Relaxed surfaces of LiSiGa6 (Cmc21)

Miller indices refer to the conventional cell with roughly a = 8.2 Å, b = 13.9 Å, c = 11.3 Å. A slab's termination, or an adsorbate's site, needn't be the most stable one. Unless it was free, the lattice is the bulk crystal's, which may come from another functional.

A (010) slab (48 Ga, 8 Li and 8 Si atoms), relaxed in r2SCAN+rVV10 with the first 32 atoms held:
64
Lattice="8.2524 0 0 0 11.2628 0 0 0 26.2076" pbc="T T F"
Li 0 10.034 10.313
Ga 2.831 9.374 10.397
Ga 5.421 9.374 10.397
Ga 1.298 7.507 10.465
Ga 6.955 7.507 10.465
Ga 2.073 0.525 10.846
Ga 6.18 0.525 10.846
Ga 2.056 5.115 10.881
Ga 6.197 5.115 10.881
Ga 4.126 2.006 11.127
Ga 0 3.603 11.175
Si 0 1.266 11.802
Si 4.126 4.333 11.834
Li 4.126 7.231 11.867
Ga 4.126 10.79 12.125
Ga 0 6.045 12.189
Ga 0 0.413 14.018
Ga 4.126 5.158 14.082
Li 4.126 1.6 14.34
Si 0 6.898 14.405
Si 4.126 9.964 14.374
Ga 0 9.234 15.033
Ga 4.126 7.637 15.081
Ga 2.056 10.746 15.327
Ga 6.197 10.746 15.327
Ga 2.073 6.156 15.361
Ga 6.18 6.156 15.361
Ga 1.298 1.875 15.743
Ga 6.955 1.875 15.743
Ga 2.831 3.743 15.811
Ga 5.421 3.743 15.811
Li 0 4.402 15.894
Ga 4.126 0.558 6.609
Ga 0 5.183 6.691
Si 0 9.943 7.607
Si 4.126 7.057 7.948
Ga 0 7.648 8.138
Ga 4.126 9.391 8.053
Ga 2.105 10.818 8.248
Ga 6.148 10.818 8.248
Ga 1.982 6.124 8.307
Ga 6.27 6.124 8.307
Li 0 1.338 8.583
Ga 2.85 1.895 8.721
Ga 5.402 1.895 8.721
Ga 1.273 3.776 8.769
Ga 6.979 3.776 8.769
Li 4.126 4.396 8.9
Li 4.126 10.027 17.307
Ga 1.273 9.407 17.439
Ga 6.979 9.407 17.439
Ga 2.85 7.526 17.487
Ga 5.402 7.526 17.487
Li 0 6.969 17.625
Ga 1.982 0.493 17.901
Ga 6.27 0.493 17.901
Ga 2.105 5.187 17.959
Ga 6.148 5.187 17.959
Ga 0 2.017 18.069
Ga 4.126 3.76 18.154
Si 4.126 1.426 18.259
Si 0 4.311 18.601
Ga 0 10.815 19.516
Ga 4.126 6.19 19.598

A (010) slab (48 Ga, 8 Li and 8 Si atoms), relaxed in r2SCAN+rVV10 with the first 32 atoms held:
64
Lattice="8.2524 0 0 0 11.2628 0 0 0 26.2076" pbc="T T F"
Li 0 10.034 10.313
Ga 2.831 9.374 10.397
Ga 5.421 9.374 10.397
Ga 1.298 7.507 10.465
Ga 6.955 7.507 10.465
Ga 2.073 0.525 10.846
Ga 6.18 0.525 10.846
Ga 2.056 5.115 10.881
Ga 6.197 5.115 10.881
Ga 4.126 2.006 11.127
Ga 0 3.603 11.175
Si 0 1.266 11.802
Si 4.126 4.333 11.834
Li 4.126 7.231 11.867
Ga 4.126 10.79 12.125
Ga 0 6.045 12.189
Ga 0 0.413 14.018
Ga 4.126 5.158 14.082
Li 4.126 1.6 14.34
Si 0 6.898 14.405
Si 4.126 9.964 14.374
Ga 0 9.234 15.033
Ga 4.126 7.637 15.081
Ga 2.056 10.746 15.327
Ga 6.197 10.746 15.327
Ga 2.073 6.156 15.361
Ga 6.18 6.156 15.361
Ga 1.298 1.875 15.743
Ga 6.955 1.875 15.743
Ga 2.831 3.743 15.811
Ga 5.421 3.743 15.811
Li 0 4.402 15.894
Ga 4.126 0.563 6.567
Ga 0 5.185 6.598
Si 0 9.947 7.614
Si 4.126 7.058 7.962
Ga 4.126 9.397 8.033
Ga 0 7.639 8.108
Ga 2.113 10.825 8.236
Ga 6.14 10.825 8.236
Ga 1.973 6.124 8.292
Ga 6.279 6.124 8.292
Li 0 1.338 8.626
Ga 2.852 1.905 8.702
Ga 5.4 1.905 8.702
Ga 1.266 3.78 8.737
Ga 6.987 3.78 8.737
Li 4.126 4.398 8.896
Li 4.126 10.029 17.312
Ga 2.852 7.536 17.505
Ga 5.4 7.536 17.505
Ga 1.266 9.411 17.47
Ga 6.987 9.411 17.47
Li 0 6.969 17.582
Ga 1.973 0.493 17.915
Ga 6.279 0.493 17.915
Ga 2.113 5.194 17.972
Ga 6.14 5.194 17.972
Ga 0 2.007 18.1
Si 4.126 1.427 18.246
Ga 4.126 3.766 18.175
Si 0 4.316 18.594
Ga 4.126 6.194 19.641
Ga 0 10.816 19.61

A (021) slab (48 Ga, 8 Li and 8 Si atoms), relaxed in r2SCAN+rVV10 with the first 26 atoms held:
64
Lattice="8.2524 0 0 -4.1262 13.2546 0 0 0 26.9606" pbc="T T F"
Ga 4.126 9.964 11.334
Si 0 4.113 11.468
Ga 4.126 3.145 11.643
Ga -2.07 11.404 11.881
Ga 2.07 11.404 11.881
Ga 4.126 5.755 12.069
Si 0 10.237 12.279
Ga 2.07 4.275 12.69
Ga 6.182 4.275 12.69
Ga 1.298 0.401 12.789
Ga 6.955 0.401 12.789
Li 0 6.593 12.968
Ga 4.126 11.504 13.484
Ga 2.831 2.024 13.716
Ga 5.421 2.024 13.716
Li 0 12.682 13.835
Li 0 2.628 13.993
Ga 2.829 6.088 14.305
Ga 5.424 6.088 14.305
Ga 0 9.753 14.625
Ga -1.295 7.639 15.347
Ga 1.295 7.639 15.347
Ga 2.073 3.838 15.37
Ga 6.18 3.838 15.37
Li 4.126 8.155 15.766
Si 4.126 11.061 15.816
Ga 0 0.407 8.239
Li 4.126 9.106 8.349
Ga -1.228 9.622 8.558
Ga 1.228 9.622 8.558
Ga -2.861 11.346 9.308
Ga 2.861 11.346 9.308
Ga -1.973 7.33 9.492
Ga 1.973 7.33 9.492
Ga 0 5.876 9.825
Li 0 11.803 9.823
Ga 1.943 0.351 10.171
Ga 6.309 0.351 10.171
Si 4.126 1.261 10.277
Si 4.126 7.594 10.571
Ga 0 8.534 10.666
Ga 0 1.772 10.868
Ga 4.126 2.342 15.956
Ga -2.07 9.914 16.343
Ga 2.07 9.914 16.343
Ga 4.126 4.966 16.389
Si 0 3.991 16.603
Ga 0 11.34 16.851
Ga 4.126 13.079 17.086
Ga 0 6.3 17.255
Si 4.126 0.489 17.462
Ga -2.013 7.616 17.932
Ga 2.013 7.616 17.932
Si 4.126 6.538 18.169
Ga 0 2.277 18.276
Ga 1.966 0.836 18.484
Ga 6.286 0.836 18.484
Li 4.126 9.139 18.94
Ga -1.244 9.83 18.886
Ga 1.244 9.83 18.886
Ga -2.854 11.65 18.939
Ga 2.854 11.65 18.939
Li 0 12.229 19.597
Ga 0 7.503 19.89

A (021) slab (48 Ga, 8 Li and 8 Si atoms), relaxed in r2SCAN+rVV10 with the first 26 atoms held:
64
Lattice="8.2524 0 0 -4.1262 13.2546 0 0 0 26.9606" pbc="T T F"
Ga 4.126 9.964 11.334
Si 0 4.113 11.468
Ga 4.126 3.145 11.643
Ga -2.07 11.404 11.881
Ga 2.07 11.404 11.881
Ga 4.126 5.755 12.069
Si 0 10.237 12.279
Ga 2.07 4.275 12.69
Ga 6.182 4.275 12.69
Ga 1.298 0.401 12.789
Ga 6.955 0.401 12.789
Li 0 6.593 12.968
Ga 4.126 11.504 13.484
Ga 2.831 2.024 13.716
Ga 5.421 2.024 13.716
Li 0 12.682 13.835
Li 0 2.628 13.993
Ga 2.829 6.088 14.305
Ga 5.424 6.088 14.305
Ga 0 9.753 14.625
Ga -1.295 7.639 15.347
Ga 1.295 7.639 15.347
Ga 2.073 3.838 15.37
Ga 6.18 3.838 15.37
Li 4.126 8.155 15.766
Si 4.126 11.061 15.816
Li 4.126 9.05 8.246
Ga 0 0.363 8.253
Ga -1.21 9.616 8.381
Ga 1.21 9.616 8.381
Ga -2.846 11.294 9.291
Ga 2.846 11.294 9.291
Ga -2.01 7.449 9.366
Ga 2.01 7.449 9.366
Li 0 11.727 9.78
Ga 0 6.035 10.009
Ga 1.945 0.313 10.17
Ga 6.308 0.313 10.17
Si 4.126 1.233 10.295
Si 4.126 7.566 10.542
Ga 0 8.518 10.682
Ga 0 1.769 10.824
Ga 4.126 2.373 15.961
Ga -2.061 9.923 16.317
Ga 2.061 9.923 16.317
Ga 4.126 4.992 16.393
Si 0 4.004 16.596
Ga 0 11.359 16.837
Ga 4.126 13.116 17.042
Ga 0 6.306 17.263
Si 4.126 0.499 17.444
Ga -2.025 7.627 17.917
Ga 2.025 7.627 17.917
Si 4.126 6.52 18.212
Ga 0 2.284 18.257
Ga 1.973 0.855 18.47
Ga 6.279 0.855 18.47
Li 4.126 9.136 18.949
Ga -1.248 9.827 18.885
Ga 1.248 9.827 18.885
Ga -2.846 11.659 18.877
Ga 2.846 11.659 18.877
Li 0 12.245 19.594
Ga 0 7.517 19.866

A (001) slab (48 Ga, 8 Li and 8 Si atoms), relaxed in r2SCAN+rVV10 with the first 22 atoms held:
64
Lattice="-3.9196 7.1061 0 -12.3113 -7.1061 0 0 0 25.3228" pbc="T T F"
Ga -11.048 0.224 10.794
Ga -2.932 0.224 10.794
Ga -9.728 2.459 10.794
Ga -1.613 2.459 10.794
Ga -8.511 -4.558 10.924
Ga -4.315 2.548 10.924
Ga -14.57 -0.981 12.521
Ga -6.455 -0.981 12.521
Ga -13.203 -3.292 12.661
Ga -11.886 -1.062 12.661
Ga -3.771 -1.062 12.661
Ga -9.007 3.814 12.661
Si -9.12 -4.199 13.251
Li -10.518 1.419 13.321
Li -2.403 1.419 13.321
Si -4.924 2.907 13.251
Ga -7.246 -2.901 14.033
Ga -13.271 0.64 14.033
Ga -5.156 0.64 14.033
Ga -3.05 4.205 14.033
Ga -11.056 -3.056 14.077
Ga -6.86 4.051 14.077
Ga -11.091 1.845 7.03
Ga -2.975 1.845 7.03
Li -13.601 -1.554 7.809
Li -5.485 -1.554 7.809
Si -11.267 -2.933 7.964
Si -7.071 4.173 7.964
Ga -13.185 -4.219 8.413
Ga -11.096 -0.613 8.414
Ga -2.98 -0.613 8.414
Ga -8.99 2.887 8.413
Ga -9.311 -4.083 8.484
Ga -5.115 3.023 8.484
Ga -8.951 0.481 9.177
Ga -0.835 0.481 9.177
Ga -7.2 -2.997 9.263
Ga -13.211 0.632 9.328
Ga -5.096 0.632 9.328
Ga -3.004 4.109 9.263
Si -15.137 -0.683 10.056
Si -7.021 -0.683 10.056
Li -11.102 -3.074 10.775
Li -6.907 4.032 10.775
Ga -13.167 -4.131 15.026
Ga -11.072 -0.696 15.012
Ga -2.956 -0.696 15.012
Ga -8.971 2.975 15.026
Ga -15.353 -0.569 15.246
Ga -7.237 -0.569 15.246
Si -9.254 0.687 15.714
Si -1.138 0.687 15.714
Li -10.671 -5.012 16.183
Li -6.475 2.094 16.183
Ga -14.392 -2.525 16.628
Ga -6.276 -2.525 16.628
Ga -13.044 -0.157 16.589
Ga -4.928 -0.157 16.589
Ga -11.702 -2.596 16.854
Ga -7.506 4.51 16.854
Ga -11.018 2.175 17.105
Ga -2.903 2.175 17.105
Ga -10.6 -0.354 17.954
Ga -2.484 -0.354 17.954

A (110) slab (48 Ga, 8 Li and 8 Si atoms), relaxed in r2SCAN+rVV10 with the first 20 atoms held:
64
Lattice="8.1154 0 0 0 11.2628 0 0 0 27.8235" pbc="T T F"
Ga 4.592 7.637 11.364
Ga 1.889 7.507 11.453
Li 2.679 10.034 12.493
Ga 4.621 3.743 12.85
Ga 1.937 3.603 12.931
Si 1.397 1.266 13.25
Ga 5.394 6.156 13.275
Ga 5.432 10.746 13.272
Ga 1.064 6.045 13.447
Ga 3.208 7.507 13.687
Ga 5.46 1.875 14.136
Ga 7.604 0.413 14.377
Ga 3.274 0.525 14.549
Ga 3.236 5.115 14.552
Si 7.271 6.898 14.574
Ga 6.731 9.234 14.892
Ga 4.047 9.374 14.974
Li 5.989 4.402 15.331
Ga 6.779 1.875 16.371
Ga 4.076 2.006 16.46
Ga 1.094 0.62 6.722
Ga 3.836 0.429 7.365
Ga 6.53 0.439 7.488
Ga 7.726 9.416 7.643
Ga 2.388 9.603 7.554
Si 2.121 7.379 8.241
Li 1.666 4.542 8.282
Ga 7.844 6.934 8.303
Ga 7.909 2.167 8.914
Ga 2.446 1.893 9.057
Si 7.392 4.691 9.479
Ga 3.384 6.099 9.777
Ga 3.125 10.795 9.787
Ga 7.126 10.832 9.932
Ga 1.047 9.278 9.989
Li 5.148 1.638 10.053
Ga 3.243 3.672 10.594
Ga 5.482 5.145 10.83
Ga 1.064 0.68 10.918
Ga 1.092 5.106 11.024
Si 5.106 10.013 10.987
Li 7.288 8.297 12.002
Li 1.38 2.665 15.822
Si 3.562 4.382 16.836
Ga 7.576 10.738 16.799
Ga 7.604 6.312 16.906
Ga 3.186 10.776 16.993
Ga 5.425 9.304 17.229
Ga 7.621 3.646 17.835
Li 3.52 7.269 17.771
Ga 1.542 5.201 17.892
Ga 5.285 0.468 18.046
Ga 5.544 5.164 18.037
Si 1.276 10.323 18.345
Ga 6.222 7.524 18.767
Ga 0.759 7.798 18.909
Ga 0.824 1.303 19.52
Li 7.002 10.174 19.542
Si 6.547 1.748 19.582
Ga 0.942 3.784 20.181
Ga 6.28 3.972 20.269
Ga 2.138 6.07 20.336
Ga 4.832 6.06 20.459
Ga 7.574 6.252 21.102
